Relaxed surfaces of DyMn6Ge6 (P6/mmm)

Miller indices refer to the conventional cell with roughly a = 5.2 Å, c = 8.2 Å. A slab's termination, or an adsorbate's site, needn't be the most stable one. Unless it was free, the lattice is the bulk crystal's, which may come from another functional.

A (10-10) slab with OH added as an adsorbate (8 Dy, 48 Ge, 1 H, 48 Mn and 1 O atoms, net moment 0.5 μB), relaxed in RPBE with the first 52 atoms held:
106
Lattice="10.4685 0 0 0 16.3994 0 0 0 22.895" pbc="T T F"
Ge 2.617 0 6.395
Ge 7.851 0 6.395
Ge 2.617 8.2 6.395
Ge 7.851 8.2 6.395
Ge 2.617 4.1 6.539
Ge 7.851 4.1 6.539
Ge 2.617 12.3 6.539
Ge 7.851 12.3 6.539
Mn 1.374 2.049 7.226
Mn 3.861 2.049 7.226
Mn 6.608 2.049 7.226
Mn 9.095 2.049 7.226
Mn 1.374 6.151 7.226
Mn 3.861 6.151 7.226
Mn 6.608 6.151 7.226
Mn 9.095 6.151 7.226
Mn 1.374 10.249 7.226
Mn 3.861 10.249 7.226
Mn 6.608 10.249 7.226
Mn 9.095 10.249 7.226
Mn 1.374 14.35 7.226
Mn 3.861 14.35 7.226
Mn 6.608 14.35 7.226
Mn 9.095 14.35 7.226
Ge 0 0 7.682
Ge 5.234 0 7.682
Ge 0 8.2 7.682
Ge 5.234 8.2 7.682
Ge 0 4.1 7.831
Ge 5.234 4.1 7.831
Ge 0 12.3 7.831
Ge 5.234 12.3 7.831
Dy 2.617 0 9.442
Dy 7.851 0 9.442
Mn 0 2.057 9.442
Mn 5.234 2.057 9.442
Ge 2.617 2.826 9.442
Ge 7.851 2.826 9.442
Ge 2.617 5.374 9.442
Ge 7.851 5.374 9.442
Mn 0 6.143 9.442
Mn 5.234 6.143 9.442
Dy 2.617 8.2 9.442
Dy 7.851 8.2 9.442
Mn 0 10.256 9.442
Mn 5.234 10.256 9.442
Ge 2.617 11.026 9.442
Ge 7.851 11.026 9.442
Ge 2.617 13.574 9.442
Ge 7.851 13.574 9.442
Mn 0 14.343 9.442
Mn 5.234 14.343 9.442
Ge 5.233 0.003 10.924
Ge 5.233 8.197 10.928
Ge 10.465 8.201 10.926
Ge 0.005 0.004 10.975
Ge 0.006 4.103 10.963
Ge 5.241 4.095 10.987
Ge 5.223 12.297 10.979
Ge 10.467 12.297 10.976
Mn 1.342 2.053 11.615
Mn 1.315 6.174 11.649
Mn 9.152 6.158 11.648
Mn 6.532 14.346 11.641
Mn 9.15 14.355 11.646
Mn 3.923 2.032 11.651
Mn 6.555 2.042 11.687
Mn 9.167 2.041 11.695
Mn 3.926 6.161 11.657
Mn 6.552 6.154 11.656
Mn 1.31 10.238 11.658
Mn 3.92 10.239 11.654
Mn 6.543 10.231 11.655
Mn 9.157 10.236 11.657
Mn 1.306 14.35 11.653
Mn 3.912 14.369 11.657
Ge 2.633 4.099 12.394
Ge 2.614 12.3 12.396
Ge 7.846 12.285 12.37
Ge 2.551 0 12.546
Ge 7.853 4.082 12.453
Ge 2.622 8.205 12.53
Ge 7.852 8.2 12.528
Ge 7.831 16.381 12.478
Ge 0.166 2.91 13.728
Ge 10.459 13.64 13.835
Dy 5.197 -0.002 13.937
Mn 2.624 2.101 13.942
Ge 5.211 2.82 13.861
Ge 5.244 5.376 13.869
Ge 10.46 5.43 13.851
Ge 5.229 11.024 13.861
Ge 10.464 11.064 13.867
Ge 5.219 13.575 13.856
Mn 7.824 14.25 13.918
Mn 7.828 2.023 14.048
Mn 2.619 6.1 13.975
Mn 7.854 6.101 13.969
Dy 0.001 8.241 13.963
Dy 5.237 8.2 13.963
Mn 2.615 10.314 13.977
Mn 7.849 10.312 13.978
Mn 2.593 14.288 13.976
Dy 10.299 0.118 14.166
O 8.722 0.986 15.596
H 8.97 1.562 16.338

A (10-10) slab with OH added as an adsorbate (8 Dy, 48 Ge, 1 H, 48 Mn and 1 O atoms), relaxed in RPBE with the first 52 atoms held:
106
Lattice="10.4685 0 0 0 16.3994 0 0 0 22.895" pbc="T T F"
Ge 2.617 0 6.395
Ge 7.851 0 6.395
Ge 2.617 8.2 6.395
Ge 7.851 8.2 6.395
Ge 2.617 4.1 6.539
Ge 7.851 4.1 6.539
Ge 2.617 12.3 6.539
Ge 7.851 12.3 6.539
Mn 1.374 2.049 7.226
Mn 3.861 2.049 7.226
Mn 6.608 2.049 7.226
Mn 9.095 2.049 7.226
Mn 1.374 6.151 7.226
Mn 3.861 6.151 7.226
Mn 6.608 6.151 7.226
Mn 9.095 6.151 7.226
Mn 1.374 10.249 7.226
Mn 3.861 10.249 7.226
Mn 6.608 10.249 7.226
Mn 9.095 10.249 7.226
Mn 1.374 14.35 7.226
Mn 3.861 14.35 7.226
Mn 6.608 14.35 7.226
Mn 9.095 14.35 7.226
Ge 0 0 7.682
Ge 5.234 0 7.682
Ge 0 8.2 7.682
Ge 5.234 8.2 7.682
Ge 0 4.1 7.831
Ge 5.234 4.1 7.831
Ge 0 12.3 7.831
Ge 5.234 12.3 7.831
Dy 2.617 0 9.442
Dy 7.851 0 9.442
Mn 0 2.057 9.442
Mn 5.234 2.057 9.442
Ge 2.617 2.826 9.442
Ge 7.851 2.826 9.442
Ge 2.617 5.374 9.442
Ge 7.851 5.374 9.442
Mn 0 6.143 9.442
Mn 5.234 6.143 9.442
Dy 2.617 8.2 9.442
Dy 7.851 8.2 9.442
Mn 0 10.256 9.442
Mn 5.234 10.256 9.442
Ge 2.617 11.026 9.442
Ge 7.851 11.026 9.442
Ge 2.617 13.574 9.442
Ge 7.851 13.574 9.442
Mn 0 14.343 9.442
Mn 5.234 14.343 9.442
Ge 5.246 0 10.948
Ge 10.46 0 10.916
Ge 0.001 8.2 10.929
Ge 5.23 8.2 10.928
Ge 5.235 4.101 10.978
Ge 10.464 4.1 10.983
Ge 5.235 12.299 10.978
Ge 10.464 12.299 10.983
Mn 6.552 2.048 11.649
Mn 6.552 14.352 11.649
Mn 3.922 2.04 11.673
Mn 9.152 2.033 11.657
Mn 1.306 2.051 11.67
Mn 1.317 6.159 11.659
Mn 3.921 6.157 11.657
Mn 6.549 6.167 11.655
Mn 9.158 6.161 11.657
Mn 1.316 10.24 11.658
Mn 3.921 10.242 11.657
Mn 6.549 10.233 11.655
Mn 9.158 10.239 11.657
Mn 1.306 14.348 11.67
Mn 3.922 14.36 11.672
Mn 9.152 14.366 11.657
Ge 2.587 0 12.338
Ge 2.62 4.08 12.443
Ge 7.854 4.099 12.403
Ge 2.62 12.319 12.442
Ge 7.854 12.3 12.403
Ge 7.811 0 12.546
Ge 2.62 8.2 12.53
Ge 7.857 8.2 12.529
Ge 5.271 2.83 13.823
Ge 5.27 13.571 13.824
Dy 0.004 0 13.93
Ge 10.457 2.823 13.863
Ge 0.003 5.376 13.869
Ge 5.236 5.38 13.863
Ge 0.003 11.024 13.869
Ge 5.236 11.02 13.863
Ge 10.457 13.576 13.863
Dy 5.085 0.001 14.05
Mn 2.615 1.994 13.999
Mn 7.845 2.102 13.97
Mn 2.62 6.088 13.97
Mn 7.854 6.094 13.977
Dy 0.002 8.2 13.964
Dy 5.238 8.2 13.963
Mn 2.62 10.311 13.97
Mn 7.854 10.306 13.977
Mn 7.845 14.298 13.97
Mn 2.614 14.403 13.997
O 3.048 0.008 15.271
H 3.051 0.011 16.246

A (10-10) slab with OH added as an adsorbate (8 Dy, 48 Ge, 1 H, 48 Mn and 1 O atoms), relaxed in RPBE with the first 52 atoms held:
106
Lattice="10.4685 0 0 0 16.3994 0 0 0 22.895" pbc="T T F"
Ge 2.617 0 6.395
Ge 7.851 0 6.395
Ge 2.617 8.2 6.395
Ge 7.851 8.2 6.395
Ge 2.617 4.1 6.539
Ge 7.851 4.1 6.539
Ge 2.617 12.3 6.539
Ge 7.851 12.3 6.539
Mn 1.374 2.049 7.226
Mn 3.861 2.049 7.226
Mn 6.608 2.049 7.226
Mn 9.095 2.049 7.226
Mn 1.374 6.151 7.226
Mn 3.861 6.151 7.226
Mn 6.608 6.151 7.226
Mn 9.095 6.151 7.226
Mn 1.374 10.249 7.226
Mn 3.861 10.249 7.226
Mn 6.608 10.249 7.226
Mn 9.095 10.249 7.226
Mn 1.374 14.35 7.226
Mn 3.861 14.35 7.226
Mn 6.608 14.35 7.226
Mn 9.095 14.35 7.226
Ge 0 0 7.682
Ge 5.234 0 7.682
Ge 0 8.2 7.682
Ge 5.234 8.2 7.682
Ge 0 4.1 7.831
Ge 5.234 4.1 7.831
Ge 0 12.3 7.831
Ge 5.234 12.3 7.831
Dy 2.617 0 9.442
Dy 7.851 0 9.442
Mn 0 2.057 9.442
Mn 5.234 2.057 9.442
Ge 2.617 2.826 9.442
Ge 7.851 2.826 9.442
Ge 2.617 5.374 9.442
Ge 7.851 5.374 9.442
Mn 0 6.143 9.442
Mn 5.234 6.143 9.442
Dy 2.617 8.2 9.442
Dy 7.851 8.2 9.442
Mn 0 10.256 9.442
Mn 5.234 10.256 9.442
Ge 2.617 11.026 9.442
Ge 7.851 11.026 9.442
Ge 2.617 13.574 9.442
Ge 7.851 13.574 9.442
Mn 0 14.343 9.442
Mn 5.234 14.343 9.442
Ge 5.247 0 10.94
Ge 10.456 0 10.94
Ge 0.002 8.2 10.93
Ge 5.232 8.2 10.93
Ge 5.237 4.101 10.981
Ge 10.465 4.101 10.981
Ge 5.237 12.299 10.981
Ge 10.465 12.299 10.981
Mn 1.309 2.048 11.664
Mn 3.925 2.048 11.664
Mn 6.55 2.038 11.663
Mn 9.153 2.038 11.663
Mn 1.315 6.159 11.658
Mn 3.92 6.159 11.658
Mn 6.547 6.163 11.657
Mn 9.156 6.163 11.657
Mn 1.315 10.24 11.658
Mn 3.92 10.24 11.658
Mn 6.547 10.237 11.657
Mn 9.156 10.237 11.657
Mn 1.309 14.352 11.664
Mn 3.925 14.352 11.664
Mn 6.55 14.361 11.663
Mn 9.153 14.361 11.663
Ge 2.617 0 12.298
Ge 2.617 4.086 12.431
Ge 7.851 4.098 12.409
Ge 2.617 12.313 12.43
Ge 7.851 12.301 12.409
Ge 2.617 8.2 12.53
Ge 7.851 8.2 12.53
Ge 7.851 0 12.579
Ge 5.245 2.824 13.846
Ge 10.458 2.824 13.846
Ge 5.245 13.576 13.846
Ge 10.458 13.576 13.846
Ge 5.235 5.377 13.866
Ge 10.467 5.377 13.866
Ge 5.235 11.022 13.866
Ge 10.467 11.022 13.866
Dy 0.154 0 14.007
Dy 5.081 0 14.007
Mn 2.617 2.02 13.968
Mn 7.851 2.104 13.989
Mn 2.617 6.09 13.975
Mn 7.851 6.093 13.979
Dy 0 8.2 13.965
Dy 5.235 8.2 13.965
Mn 2.617 10.31 13.975
Mn 7.851 10.307 13.979
Mn 7.851 14.295 13.989
Mn 2.617 14.38 13.968
O 2.617 0.001 15.175
H 2.617 0.001 16.152

A (10-10) slab (8 Dy, 48 Ge and 48 Mn atoms), relaxed in RPBE with the first 52 atoms held:
104
Lattice="10.4685 0 0 0 16.3994 0 0 0 22.895" pbc="T T F"
Ge 2.617 0 6.395
Ge 7.851 0 6.395
Ge 2.617 8.2 6.395
Ge 7.851 8.2 6.395
Ge 2.617 4.1 6.539
Ge 7.851 4.1 6.539
Ge 2.617 12.3 6.539
Ge 7.851 12.3 6.539
Mn 1.374 2.049 7.226
Mn 3.861 2.049 7.226
Mn 6.608 2.049 7.226
Mn 9.095 2.049 7.226
Mn 1.374 6.151 7.226
Mn 3.861 6.151 7.226
Mn 6.608 6.151 7.226
Mn 9.095 6.151 7.226
Mn 1.374 10.249 7.226
Mn 3.861 10.249 7.226
Mn 6.608 10.249 7.226
Mn 9.095 10.249 7.226
Mn 1.374 14.35 7.226
Mn 3.861 14.35 7.226
Mn 6.608 14.35 7.226
Mn 9.095 14.35 7.226
Ge 0 0 7.682
Ge 5.234 0 7.682
Ge 0 8.2 7.682
Ge 5.234 8.2 7.682
Ge 0 4.1 7.831
Ge 5.234 4.1 7.831
Ge 0 12.3 7.831
Ge 5.234 12.3 7.831
Dy 2.617 0 9.442
Dy 7.851 0 9.442
Mn 0 2.057 9.442
Mn 5.234 2.057 9.442
Ge 2.617 2.826 9.442
Ge 7.851 2.826 9.442
Ge 2.617 5.374 9.442
Ge 7.851 5.374 9.442
Mn 0 6.143 9.442
Mn 5.234 6.143 9.442
Dy 2.617 8.2 9.442
Dy 7.851 8.2 9.442
Mn 0 10.256 9.442
Mn 5.234 10.256 9.442
Ge 2.617 11.026 9.442
Ge 7.851 11.026 9.442
Ge 2.617 13.574 9.442
Ge 7.851 13.574 9.442
Mn 0 14.343 9.442
Mn 5.234 14.343 9.442
Ge 0.003 0.001 10.925
Ge 5.235 0.002 10.925
Ge 5.233 8.2 10.927
Ge 10.467 8.2 10.926
Ge 0.003 4.1 10.983
Ge 5.235 4.1 10.983
Ge 0 12.3 10.983
Ge 5.235 12.301 10.984
Mn 1.313 2.039 11.656
Mn 3.921 2.037 11.655
Mn 6.547 2.038 11.656
Mn 9.157 2.035 11.657
Mn 1.313 6.165 11.655
Mn 3.922 6.161 11.656
Mn 6.548 6.163 11.654
Mn 9.157 6.16 11.652
Mn 1.312 10.236 11.656
Mn 3.922 10.24 11.654
Mn 6.546 10.237 11.656
Mn 9.156 10.238 11.657
Mn 1.313 14.362 11.654
Mn 3.922 14.364 11.656
Mn 6.547 14.364 11.657
Mn 9.156 14.364 11.653
Ge 2.617 4.099 12.399
Ge 7.853 4.1 12.398
Ge 2.617 12.3 12.396
Ge 7.85 12.3 12.392
Ge 2.616 0 12.529
Ge 7.85 0.001 12.532
Ge 2.62 8.201 12.53
Ge 7.853 8.201 12.53
Ge 0.002 2.827 13.864
Ge 5.233 2.825 13.865
Ge 5.238 5.377 13.864
Ge 10.467 5.38 13.858
Ge 5.233 11.025 13.863
Ge 10.467 11.026 13.867
Ge 0.001 13.577 13.859
Ge 5.234 13.578 13.864
Dy 0 0.002 13.965
Dy 5.233 0.002 13.962
Mn 2.615 2.107 13.973
Mn 7.853 2.108 13.976
Mn 2.616 6.091 13.974
Mn 7.854 6.094 13.967
Dy 0.003 8.203 13.961
Dy 5.235 8.201 13.962
Mn 2.618 10.308 13.974
Mn 7.849 10.31 13.975
Mn 2.615 14.292 13.973
Mn 7.851 14.291 13.974
